Relaxed structures: R-3c LaCuO3(01-12) on Fm-3m Cu(100)

2 cells of LaCuO3(01-12) on 9 of Cu(100), with [20-2-1] along [011]; the film is strained by −0.9% and −2.1% in the plane and +1.7% along its normal. The learned potential PET-MAD placed the film on the substrate, for up to three pairs of terminations. DFT then relaxed up to 6 Å on each side of the interface, with the rest of the substrate held and the rest of the film rigid, and the same atoms of each slab alone.

The interface (75 Cu, 12 La and 36 O atoms), relaxed in r2SCAN+rVV10:
123
Lattice="7.5718 0 0 0 7.5718 0 0 0 35.84" pbc="T T F"
Cu 0 2.523 6.663
Cu 2.524 2.523 6.663
Cu 5.048 2.523 6.663
Cu 0 5.047 6.663
Cu 2.524 5.047 6.663
Cu 5.048 5.047 6.663
Cu 0 7.57 6.663
Cu 2.524 7.57 6.663
Cu 5.048 7.57 6.663
Cu 1.261 1.261 8.382
Cu 3.785 1.261 8.382
Cu 6.309 1.261 8.382
Cu 1.261 3.784 8.382
Cu 3.785 3.784 8.382
Cu 6.309 3.784 8.382
Cu 1.261 6.308 8.382
Cu 3.785 6.308 8.382
Cu 6.309 6.308 8.382
Cu 0.001 0.001 10.159
Cu 2.525 0.001 10.159
Cu 5.048 0.001 10.159
Cu 0.001 2.525 10.159
Cu 2.525 2.525 10.159
Cu 5.048 2.525 10.159
Cu 0.001 5.049 10.159
Cu 2.525 5.049 10.159
Cu 5.048 5.049 10.159
Cu 1.262 1.262 11.913
Cu 3.786 1.262 11.913
Cu 6.31 1.262 11.913
Cu 1.262 3.786 11.913
Cu 3.786 3.786 11.913
Cu 6.31 3.786 11.913
Cu 1.262 6.31 11.913
Cu 3.786 6.31 11.913
Cu 6.31 6.31 11.913
Cu 2.552 2.541 13.677
Cu 5.026 2.542 13.67
Cu 7.57 2.538 13.694
Cu 0.002 5.049 13.666
Cu 2.555 5.048 13.691
Cu 5.034 5.047 13.69
Cu 2.55 7.554 13.672
Cu 5.023 7.555 13.675
Cu 7.565 7.558 13.695
Cu 1.343 1.256 15.34
Cu 6.211 1.27 15.338
Cu 1.3 3.825 15.432
Cu 1.294 6.276 15.436
Cu 3.77 1.26 15.534
Cu 3.821 3.784 15.533
Cu 6.293 3.839 15.457
Cu 3.803 6.307 15.529
Cu 6.285 6.256 15.452
Cu 7.559 0.061 16.921
Cu 0.008 2.469 16.922
Cu 5.076 0.022 17.215
Cu 2.439 2.502 17.248
Cu 2.556 5.045 17.246
Cu 2.402 0.004 17.296
Cu 5.108 2.508 17.255
Cu 0.103 5.053 17.299
Cu 5.165 5.042 17.479
O 7.168 1.269 18.493
O 5.611 6.591 18.814
O 5.613 3.5 18.914
O 3.429 5.056 18.917
O 1.871 2.793 19.094
Cu 7.542 3.131 19.133
Cu 7.532 6.979 19.134
Cu 3.742 3.137 19.222
Cu 3.761 6.981 19.229
O 1.874 7.276 19.211
O 0.203 5.058 19.267
O 4.015 1.278 19.588
La 1.921 1.283 21.114
O 0.038 2.985 21.121
La 5.718 5.041 21.069
La 1.902 5.076 21.082
O 7.457 7.173 21.116
La 5.679 1.276 21.24
O 3.779 3.46 21.191
O 3.951 6.703 21.189
O 3.591 1.309 22.919
O 7.345 5.095 22.894
O 1.936 6.71 22.948
O 5.725 2.947 23.026
Cu 0.043 3.203 23.082
Cu 3.839 3.224 23.104
Cu 0.053 6.989 23.078
Cu 3.832 6.971 23.1
O 1.938 3.475 23.176
O 5.732 7.248 23.236
O 0.302 1.314 23.275
O 4.089 5.102 23.324
La 1.985 1.343 24.981
La 5.777 1.339 24.982
O 3.991 3.088 25.044
O 7.528 3.357 25.047
La 1.991 5.125 24.982
La 5.771 5.128 24.981
O 0.205 6.874 25.044
O 3.742 7.143 25.047
O 7.457 1.346 26.916
O 1.994 3.022 26.926
O 3.671 5.132 26.916
O 5.78 6.808 26.926
Cu 3.901 3.234 27.032
Cu 0.095 3.255 27.034
Cu 0.115 7.02 27.032
Cu 3.881 7.041 27.034
O 4.121 1.352 27.199
O 5.781 3.476 27.193
O 0.335 5.138 27.199
O 1.995 7.262 27.193
La 5.912 1.355 28.775
La 2.009 1.474 28.777
La 2.126 5.141 28.775
La 5.795 5.26 28.777
O 0.207 3.029 29.207
O 3.671 3.354 29.219
O 3.993 6.815 29.207
O 7.457 7.14 29.219

The strained slab of R-3c LaCuO3(01-12) alone (12 Cu, 12 La and 36 O atoms), relaxed in r2SCAN+rVV10:
60
Lattice="7.5718 0 0 0 7.5718 0 0 0 24" pbc="T T F"
Cu 0.046 3.179 6.907
Cu 3.829 3.181 6.907
Cu 0.043 6.967 6.907
Cu 3.831 6.964 6.907
O 0.013 1.288 7.17
O 3.852 1.288 7.211
O 1.939 3.149 7.171
O 5.724 3.201 7.211
O 0.066 5.074 7.212
O 3.799 5.074 7.169
O 5.724 6.935 7.171
O 1.938 6.987 7.21
La 1.934 1.285 8.85
La 5.72 5.07 8.85
La 5.72 1.284 8.851
La 1.934 5.07 8.851
O 0.123 3.127 9.112
O 3.782 3.262 9.112
O 3.909 6.912 9.112
O 7.568 7.048 9.112
O 3.565 1.306 10.888
O 5.744 2.914 10.898
O 7.35 5.092 10.888
O 1.958 6.7 10.898
Cu 0.057 3.206 10.965
Cu 3.857 3.19 10.965
Cu 0.071 6.976 10.965
Cu 3.843 6.992 10.965
O 0.303 1.308 11.131
O 1.959 3.44 11.124
O 4.089 5.094 11.132
O 5.745 7.226 11.124
La 1.983 1.333 12.827
La 5.775 1.33 12.828
La 1.989 5.116 12.828
La 5.769 5.119 12.827
O 3.989 3.078 12.89
O 7.526 3.348 12.893
O 0.203 6.864 12.89
O 3.74 7.133 12.893
O 7.455 1.337 14.762
O 1.992 3.012 14.772
O 3.669 5.123 14.762
O 5.778 6.798 14.772
Cu 0.093 3.246 14.88
Cu 3.899 3.225 14.878
Cu 0.113 7.011 14.878
Cu 3.879 7.032 14.88
O 4.119 1.343 15.045
O 5.779 3.467 15.04
O 0.333 5.129 15.045
O 1.993 7.253 15.04
La 5.91 1.346 16.622
La 2.007 1.464 16.623
La 2.124 5.132 16.622
La 5.793 5.25 16.623
O 0.205 3.019 17.053
O 3.669 3.345 17.065
O 3.991 6.805 17.053
O 7.455 7.131 17.065

The interface (75 Cu, 12 La and 36 O atoms), relaxed in r2SCAN+rVV10:
123
Lattice="7.5718 0 0 0 7.5718 0 0 0 36" pbc="T T F"
Cu 0 2.523 6.536
Cu 2.524 2.523 6.536
Cu 5.048 2.523 6.536
Cu 0 5.047 6.536
Cu 2.524 5.047 6.536
Cu 5.048 5.047 6.536
Cu 0 7.57 6.536
Cu 2.524 7.57 6.536
Cu 5.048 7.57 6.536
Cu 1.261 1.261 8.254
Cu 3.785 1.261 8.254
Cu 6.309 1.261 8.254
Cu 1.261 3.784 8.254
Cu 3.785 3.784 8.254
Cu 6.309 3.784 8.254
Cu 1.261 6.308 8.254
Cu 3.785 6.308 8.254
Cu 6.309 6.308 8.254
Cu 0.001 0.001 10.032
Cu 2.525 0.001 10.032
Cu 5.048 0.001 10.032
Cu 0.001 2.525 10.032
Cu 2.525 2.525 10.032
Cu 5.048 2.525 10.032
Cu 0.001 5.049 10.032
Cu 2.525 5.049 10.032
Cu 5.048 5.049 10.032
Cu 1.262 1.262 11.786
Cu 3.786 1.262 11.786
Cu 6.31 1.262 11.786
Cu 1.262 3.786 11.786
Cu 3.786 3.786 11.786
Cu 6.31 3.786 11.786
Cu 1.262 6.31 11.786
Cu 3.786 6.31 11.786
Cu 6.31 6.31 11.786
Cu 7.529 0 13.572
Cu 2.533 2.5 13.55
Cu 5.068 2.489 13.575
Cu 7.539 2.5 13.562
Cu 2.533 5.069 13.551
Cu 5.067 5.08 13.573
Cu 7.537 5.07 13.562
Cu 2.528 7.571 13.585
Cu 5.071 7.571 13.58
Cu 1.225 3.784 15.213
Cu 3.839 3.783 15.237
Cu 1.209 1.242 15.311
Cu 1.209 6.327 15.306
Cu 3.824 1.219 15.368
Cu 6.304 3.784 15.359
Cu 3.824 6.345 15.368
Cu 6.297 1.253 15.491
Cu 6.293 6.318 15.489
Cu 2.527 2.552 16.843
Cu 2.525 5.011 16.84
Cu 0.093 2.564 17.113
Cu 0.085 5.014 17.102
Cu 2.459 7.562 17.097
Cu 0 0.003 17.25
Cu 4.968 2.56 17.16
Cu 4.964 5.003 17.167
Cu 4.978 7.568 17.35
O 0.324 3.803 18.695
O 4.838 3.769 18.806
O 1.237 7.538 18.803
O 4.649 0.02 19.288
La 2.792 1.796 19.773
La 2.77 5.735 19.779
La 6.463 1.94 19.856
La 6.501 5.622 19.859
O 2.737 3.753 21.11
O 0.853 1.879 21.179
O 4.597 5.633 21.329
O 0.891 5.668 21.334
O 2.728 0.007 21.446
O 6.575 7.546 21.355
O 4.631 1.913 21.476
Cu 0.868 3.763 21.503
Cu 4.597 3.778 21.532
O 6.519 3.795 21.51
Cu 0.855 7.568 21.504
Cu 4.657 7.553 21.52
O 0.986 3.683 23.545
O 4.739 7.468 23.519
O 0.771 0.118 23.559
O 4.524 3.905 23.569
La 2.72 1.85 23.667
La 6.501 1.859 23.667
La 6.495 5.643 23.665
La 2.715 5.654 23.668
O 4.415 1.903 25.297
O 6.546 3.553 25.318
O 0.629 5.689 25.297
O 2.76 7.338 25.318
Cu 0.863 0.016 25.486
Cu 4.659 0.004 25.487
O 6.546 0.3 25.543
Cu 0.873 3.79 25.487
Cu 4.649 3.802 25.486
O 2.761 4.086 25.543
O 1.161 1.903 25.554
O 4.947 5.689 25.554
O 4.593 0.092 27.342
O 4.726 3.719 27.34
O 0.807 3.877 27.342
O 0.94 7.505 27.34
La 2.782 1.921 27.585
La 6.568 1.921 27.586
La 2.782 5.707 27.586
La 6.568 5.707 27.585
O 6.564 0.005 29.214
O 0.865 1.915 29.208
O 2.778 3.791 29.214
O 4.651 5.701 29.208
O 2.777 0.058 29.27
O 4.705 1.917 29.276
O 6.563 3.844 29.27
O 0.919 5.703 29.276
Cu 0.886 0.025 29.499
Cu 4.672 0.025 29.5
Cu 0.886 3.811 29.5
Cu 4.672 3.811 29.499

The strained slab of R-3c LaCuO3(01-12) alone (12 Cu, 12 La and 36 O atoms), relaxed in r2SCAN+rVV10:
60
Lattice="7.5718 0 0 0 7.5718 0 0 0 24" pbc="T T F"
O 4.519 0.138 6.959
O 4.745 3.66 6.975
O 0.733 3.924 6.959
O 0.959 7.446 6.975
La 2.722 1.788 7.415
La 6.409 1.872 7.414
La 6.508 5.574 7.415
La 2.623 5.658 7.414
O 0.658 1.87 8.951
O 2.711 3.598 8.967
O 4.444 5.656 8.951
O 6.497 7.384 8.967
Cu 0.825 3.752 9.1
Cu 4.598 3.767 9.098
Cu 4.61 7.538 9.1
Cu 0.812 7.553 9.098
O 2.715 0.127 9.167
O 4.758 1.867 9.18
O 6.501 3.913 9.167
O 0.972 5.653 9.18
O 0.733 0.107 11.09
O 0.939 3.658 11.097
O 4.519 3.893 11.09
O 4.725 7.444 11.097
La 2.71 1.862 11.196
La 6.493 1.866 11.198
La 6.495 5.648 11.196
La 2.707 5.652 11.198
O 4.399 1.896 12.859
O 6.53 3.546 12.879
O 0.613 5.682 12.859
O 2.744 7.332 12.879
Cu 0.846 0.009 13.048
Cu 0.856 3.783 13.049
Cu 4.632 3.795 13.048
Cu 4.642 7.569 13.049
O 6.53 0.294 13.105
O 1.145 1.897 13.116
O 2.744 4.08 13.105
O 4.93 5.683 13.116
O 4.576 0.085 14.904
O 4.709 3.713 14.902
O 0.79 3.871 14.904
O 0.923 7.499 14.902
La 2.765 1.915 15.147
La 6.551 1.914 15.148
La 2.765 5.7 15.148
La 6.551 5.7 15.147
O 2.76 0.051 16.832
O 0.848 1.909 16.77
O 4.689 1.91 16.838
O 2.761 3.785 16.776
O 6.546 3.837 16.832
O 0.903 5.696 16.838
O 4.634 5.695 16.77
O 6.547 7.57 16.776
Cu 0.87 0.018 17.061
Cu 4.655 0.019 17.061
Cu 0.869 3.804 17.061
Cu 4.656 3.804 17.061
